Relaxed crystal structures

NaAgSe (Pnma), relaxed in r2SCAN+rVV10:
{"group": "Pnma", "cell": {"a": 7.265, "b": 4.24, "c": 8.14}, "sites": [["Na", "4c", 0.0361, 0.25, 0.1752], ["Ag", "4c", 0.1273, 0.25, 0.5557], ["Se", "4c", 0.2511, 0.25, 0.8717]]}
